Relaxed structures from a DFT study of these cases:
- Ni (Fm-3m)
- pseudomorphic Ni on Al(111)

They can include metastable forms and reference structures, such as a clean host or a free molecule. Learned potentials proposed many of the starting structures, and made any amorphous part.

Whole layers (Al8Ni), relaxed in r2SCAN+rVV10 with the first 2 atoms held:
9
Lattice="2.821 0 0 1.4105 2.4431 0 0 0 38.1" pbc="T T F"
Al 1.41 0.814 2
Al 2.821 1.629 4.303
Al 1.411 2.443 6.598
Al 1.411 0.813 8.904
Al 2.821 1.627 11.201
Al 1.411 2.441 13.502
Al 1.411 0.812 15.794
Al 2.821 1.626 18.1
Ni 1.41 2.44 19.825

Whole layers (Al8Ni), relaxed in r2SCAN+rVV10 with the first 2 atoms held:
9
Lattice="2.821 0 0 1.4105 2.4431 0 0 0 38.1" pbc="T T F"
Al 1.41 0.814 2
Al 2.821 1.629 4.303
Al 1.411 2.443 6.599
Al 1.411 0.814 8.906
Al 2.821 1.628 11.204
Al 1.411 2.441 13.506
Al 1.411 0.812 15.804
Al 2.821 1.627 18.106
Ni 1.41 0.812 19.821

Whole layers (Al8Ni), relaxed in PBEsol with the first 2 atoms held:
9
Lattice="2.8386 0 0 1.4193 2.4583 0 0 0 38.337" pbc="T T F"
Al 1.419 0.819 2.012
Al 2.839 1.639 4.33
Al 0 0 6.632
Al 1.419 0.819 8.947
Al 2.838 1.638 11.254
Al 1.419 2.457 13.563
Al 1.419 0.818 15.859
Al 2.838 1.637 18.171
Ni 1.419 2.457 19.881

Whole layers (Al8Ni), relaxed in rev-vdW-DF2 with the first 2 atoms held:
9
Lattice="2.8594 0 0 1.4297 2.4763 0 0 0 38.6185" pbc="T T F"
Al 1.43 0.826 2.027
Al 2.859 1.651 4.362
Al 0 0 6.677
Al 1.43 0.825 9.006
Al 2.859 1.651 11.329
Al 0 0 13.652
Al 1.43 0.825 15.96
Al 2.859 1.651 18.28
Ni 0 0 19.997

Whole layers (Al8Ni), relaxed in RPBE with the first 2 atoms held:
9
Lattice="2.8748 0 0 1.4374 2.4897 0 0 0 38.8269" pbc="T T F"
Al 1.437 0.83 2.038
Al 2.875 1.66 4.385
Al 0 0 6.715
Al 1.437 0.83 9.059
Al 2.875 1.66 11.398
Al 0 0 13.736
Al 1.437 0.83 16.061
Al 2.875 1.66 18.396
Ni 0 0 20.154

Whole layers (Al8Ni2, net moment 1.4 μB), relaxed in r2SCAN+rVV10 with the first 2 atoms held:
10
Lattice="2.821 0 0 1.4105 2.4431 0 0 0 38.1" pbc="T T F"
Al 1.41 0.814 2
Al 2.821 1.629 4.303
Al 2.821 0.001 6.598
Al 1.41 0.815 8.905
Al 2.821 1.63 11.204
Al 2.821 0.002 13.513
Al 1.411 0.817 15.799
Al 2.821 1.633 18.105
Ni 2.821 0.004 19.903
Ni 1.41 0.819 21.712

Whole layers (Al8Ni2, net moment 1.4 μB), relaxed in r2SCAN+rVV10 with the first 2 atoms held:
10
Lattice="2.821 0 0 1.4105 2.4431 0 0 0 38.1" pbc="T T F"
Al 1.41 0.814 2
Al 2.821 1.629 4.303
Al 2.821 0.001 6.598
Al 1.41 0.816 8.904
Al 2.821 1.63 11.203
Al 2.821 0.002 13.511
Al 1.41 0.817 15.796
Al 2.821 1.632 18.105
Ni 2.821 0.003 19.891
Ni 2.821 1.632 21.695

Whole layers (Al8Ni2, net moment 1.1 μB), relaxed in PBEsol with the first 2 atoms held:
10
Lattice="2.8386 0 0 1.4193 2.4583 0 0 0 38.337" pbc="T T F"
Al 1.419 0.819 2.012
Al 2.839 1.639 4.33
Al 1.419 2.458 6.637
Al 1.419 0.819 8.959
Al 2.839 1.638 11.276
Al 1.42 2.458 13.597
Al 1.42 0.818 15.891
Al 2.839 1.636 18.209
Ni 1.42 2.456 19.989
Ni 2.839 1.636 21.75

Whole layers (Al8Ni2, net moment 1 μB), relaxed in rev-vdW-DF2 with the first 2 atoms held:
10
Lattice="2.8594 0 0 1.4297 2.4763 0 0 0 38.6185" pbc="T T F"
Al 1.43 0.826 2.027
Al 2.859 1.651 4.362
Al 0 0 6.682
Al 1.43 0.826 9.019
Al 2.859 1.651 11.354
Al 2.859 0.001 13.69
Al 1.43 0.826 15.995
Al 2.859 1.652 18.319
Ni 2.859 0.001 20.101
Ni 2.859 1.652 21.891

Whole layers (Al8Ni2, net moment 1.1 μB), relaxed in RPBE with the first 2 atoms held:
10
Lattice="2.8748 0 0 1.4374 2.4897 0 0 0 38.8269" pbc="T T F"
Al 1.437 0.83 2.038
Al 2.875 1.66 4.385
Al 0 0 6.72
Al 1.437 0.83 9.07
Al 2.875 1.66 11.417
Al 1.437 2.489 13.767
Al 1.437 0.83 16.089
Al 2.875 1.659 18.431
Ni 1.437 2.489 20.257
Ni 2.875 1.659 22.102

Whole layers (Al8Ni3, net moment 1.9 μB), relaxed in r2SCAN+rVV10 with the first 2 atoms held:
11
Lattice="2.821 0 0 1.4105 2.4431 0 0 0 38.1" pbc="T T F"
Al 1.41 0.814 2
Al 2.821 1.629 4.303
Al 1.411 2.443 6.601
Al 1.41 0.814 8.911
Al 2.821 1.627 11.213
Al 1.411 2.442 13.521
Al 1.41 0.812 15.81
Al 2.821 1.626 18.121
Ni 1.41 2.441 19.901
Ni 2.821 1.626 21.75
Ni 1.41 2.441 23.483

Whole layers (Al8Ni3, net moment 2 μB), relaxed in r2SCAN+rVV10 with the first 2 atoms held:
11
Lattice="2.821 0 0 1.4105 2.4431 0 0 0 38.1" pbc="T T F"
Al 1.41 0.814 2
Al 2.821 1.629 4.303
Al 2.821 0.001 6.603
Al 1.41 0.817 8.914
Al 2.821 1.633 11.216
Al 2.821 0.006 13.526
Al 1.411 0.821 15.817
Al 2.821 1.637 18.134
Ni 2.821 0.009 19.926
Ni 2.821 1.638 21.778
Ni 1.411 0.823 23.538

Whole layers (Al8Ni3, net moment 1.6 μB), relaxed in PBEsol with the first 2 atoms held:
11
Lattice="2.8386 0 0 1.4193 2.4583 0 0 0 38.337" pbc="T T F"
Al 1.419 0.819 2.012
Al 2.839 1.639 4.33
Al 0 0 6.636
Al 1.419 0.82 8.954
Al 2.839 1.64 11.268
Al 2.839 0.001 13.586
Al 1.419 0.82 15.88
Al 2.839 1.639 18.198
Ni 1.42 2.458 19.969
Ni 2.839 1.639 21.795
Ni 1.42 0.819 23.502

Whole layers (Al8Ni3, net moment 1.6 μB), relaxed in rev-vdW-DF2 with the first 2 atoms held:
11
Lattice="2.8594 0 0 1.4297 2.4763 0 0 0 38.6185" pbc="T T F"
Al 1.43 0.826 2.027
Al 2.859 1.651 4.362
Al 1.43 2.476 6.68
Al 1.43 0.825 9.013
Al 2.859 1.65 11.343
Al 1.43 2.475 13.676
Al 1.43 0.824 15.98
Al 2.859 1.648 18.306
Ni 1.43 2.474 20.08
Ni 2.859 1.648 21.93
Ni 1.43 0.823 23.658

Whole layers (Al8Ni3, net moment 1.7 μB), relaxed in RPBE with the first 2 atoms held:
11
Lattice="2.8748 0 0 1.4374 2.4897 0 0 0 38.8269" pbc="T T F"
Al 1.437 0.83 2.038
Al 2.875 1.66 4.385
Al 1.437 2.489 6.719
Al 1.437 0.829 9.065
Al 2.875 1.658 11.408
Al 1.437 2.487 13.755
Al 1.437 0.827 16.077
Al 2.875 1.657 18.42
Ni 1.437 2.486 20.237
Ni 2.875 1.656 22.147
Ni 1.437 0.826 23.93

Whole layers (Al8Ni), relaxed in r2SCAN+rVV10 with the first 2 atoms held:
9
Lattice="2.821 0 0 1.4105 2.4431 0 0 0 38.1" pbc="T T F"
Al 1.41 0.814 2
Al 2.821 1.629 4.303
Al 1.411 2.443 6.593
Al 1.411 0.814 8.896
Al 2.821 1.628 11.195
Al 1.411 2.442 13.476
Al 1.41 0.813 15.762
Ni 2.821 1.628 17.604
Al 1.41 2.442 19.465

Whole layers (Al8Ni), relaxed in r2SCAN+rVV10 with the first 2 atoms held:
9
Lattice="2.821 0 0 1.4105 2.4431 0 0 0 38.1" pbc="T T F"
Al 1.41 0.814 2
Al 2.821 1.629 4.303
Al 0 0 6.596
Al 1.41 0.815 8.9
Al 2.821 1.629 11.202
Al 0 0 13.483
Al 1.411 0.815 15.776
Ni 2.821 1.629 17.61
Al 1.411 0.815 19.462

Whole layers (Al8Ni), relaxed in PBEsol with the first 2 atoms held:
9
Lattice="2.8386 0 0 1.4193 2.4583 0 0 0 38.337" pbc="T T F"
Al 1.419 0.819 2.012
Al 2.839 1.639 4.33
Al 0 0 6.629
Al 1.419 0.819 8.943
Al 2.839 1.639 11.253
Al 0 0 13.539
Al 1.42 0.82 15.832
Ni 2.839 1.639 17.662
Al 0 0 19.504

Whole layers (Al8Ni), relaxed in rev-vdW-DF2 with the first 2 atoms held:
9
Lattice="2.8594 0 0 1.4297 2.4763 0 0 0 38.6185" pbc="T T F"
Al 1.43 0.826 2.027
Al 2.859 1.651 4.362
Al 0 0 6.673
Al 1.43 0.826 9
Al 2.859 1.651 11.324
Al 0 0 13.618
Al 1.43 0.826 15.916
Ni 2.859 1.651 17.752
Al 0 0 19.606

Whole layers (Al8Ni), relaxed in RPBE with the first 2 atoms held:
9
Lattice="2.8748 0 0 1.4374 2.4897 0 0 0 38.8269" pbc="T T F"
Al 1.437 0.83 2.038
Al 2.875 1.66 4.385
Al 0 0 6.711
Al 1.437 0.83 9.054
Al 2.875 1.66 11.393
Al 0 0 13.707
Al 1.437 0.83 16.024
Ni 2.875 1.66 17.9
Al 0 0 19.796
